Relaxed crystal structures

BiAlCl6 (P21/c), relaxed in r2SCAN+rVV10:
{"group": "P2_1/c", "cell": {"a": 7.639, "b": 11.821, "c": 10.086, "beta": 93.32}, "sites": [["Bi", "4e", 0.1896, 0.0375, 0.1518], ["Al", "4e", 0.5014, 0.2296, 0.777], ["Cl", "4e", 0.017, 0.5709, 0.1781], ["Cl", "4e", 0.0091, 0.6379, 0.5431], ["Cl", "4e", 0.2539, 0.2109, 0.6666], ["Cl", "4e", 0.2815, 0.6633, 0.826], ["Cl", "4e", 0.48, 0.5938, 0.1752], ["Cl", "4e", 0.5059, 0.1304, 0.9555]]}

TlSbCl6 (R-3), relaxed in r2SCAN+rVV10:
{"group": "R-3", "cell": {"a": 9.387, "c": 8.371}, "sites": [["Sb", "3a", 0, 0, 0], ["Tl", "3b", 0, 0, 0.5], ["Cl", "18f", 0.1714, 0.2287, 0.168]]}

AlAsCl6 (P-3), relaxed in r2SCAN+rVV10:
{"group": "P-3", "cell": {"a": 6.015, "c": 12.773}, "sites": [["Al", "2d", "1/3", "2/3", 0.0002], ["As", "2d", "1/3", "2/3", 0.4343], ["Cl", "6g", 0.3608, 0.0004, 0.1031], ["Cl", "6g", 0.3258, 0.3431, 0.3524]]}

AlSbCl6 (P63), relaxed in r2SCAN+rVV10:
{"group": "P6_3", "cell": {"a": 9.501, "c": 5.794}, "sites": [["Al", "2a", 0, 0, 0], ["Sb", "2b", "1/3", "2/3", 0.4663], ["Cl", "6c", 0.2109, 0.1608, 0.2498], ["Cl", "6c", 0.5157, 0.6189, 0.2521]]}

BiAlF6 (R-3), relaxed in r2SCAN+rVV10:
{"group": "R-3", "cell": {"a": 5.069, "c": 14.185}, "sites": [["Al", "3a", 0, 0, 0], ["Bi", "3b", 0, 0, 0.5], ["F", "18f", 0.2964, 0.2827, 0.074]]}

BiAlCl6 (P-31c), relaxed in r2SCAN+rVV10:
{"group": "P-31c", "cell": {"a": 6.5, "c": 11.602}, "sites": [["Al", "2c", "1/3", "2/3", 0.25], ["Bi", "2d", "2/3", "1/3", 0.25], ["Cl", "12i", 0.3289, 0.3744, 0.3691]]}

BiAlCl6 (R-3), relaxed in r2SCAN+rVV10:
{"group": "R-3", "cell": {"a": 6.214, "c": 17.173}, "sites": [["Al", "3a", 0, 0, 0], ["Bi", "3b", 0, 0, 0.5], ["Cl", "18f", 0.3197, 0.2966, 0.077]]}

BiInF6 (R-3), relaxed in r2SCAN+rVV10:
{"group": "R-3", "cell": {"a": 5.266, "c": 15.615}, "sites": [["In", "3a", 0, 0, 0], ["Bi", "3b", 0, 0, 0.5], ["F", "18f", 0.3171, 0.3143, 0.0797]]}
